Relaxed structures from a DFT study of gaseous WF2Cl4; name: tetrachlorodifluorotungsten

They can include metastable forms and fragments. An ion may have rearranged or come apart. Learned potentials proposed many of the starting structures.

The neutral form of WF2Cl4 (4 Cl, 2 F and 1 W atoms, singlet), relaxed in ωB97X-D3(BJ):
7
pbc="F F F"
W 0 0 0.001
F -0.528 -0.127 1.758
F 0.528 0.127 -1.755
Cl 0.378 -2.241 -0.049
Cl 2.144 0.351 0.668
Cl -2.144 -0.351 -0.67
Cl -0.378 2.241 0.047

The cation of WF2Cl4 (4 Cl, 2 F and 1 W atoms, charge +1, doublet), relaxed in ωB97X-D3(BJ):
7
pbc="F F F"
W -0.136 -0.203 -0.059
F -0.615 -0.238 1.696
F 0.478 0.031 -1.755
Cl 0.567 -2.269 0
Cl 1.957 0.695 0.677
Cl -2.219 -0.193 -0.716
Cl -0.031 2.177 0.157

The anion of WF2Cl4 (4 Cl, 2 F and 1 W atoms, charge -1, doublet), relaxed in ωB97X-D3(BJ):
7
pbc="F F F"
W 0.001 0 0
F -0.523 -0.132 1.768
F 0.523 0.139 -1.768
Cl 0.488 -2.298 -0.027
Cl 2.202 0.457 0.683
Cl -2.198 -0.461 -0.687
Cl -0.493 2.296 0.031
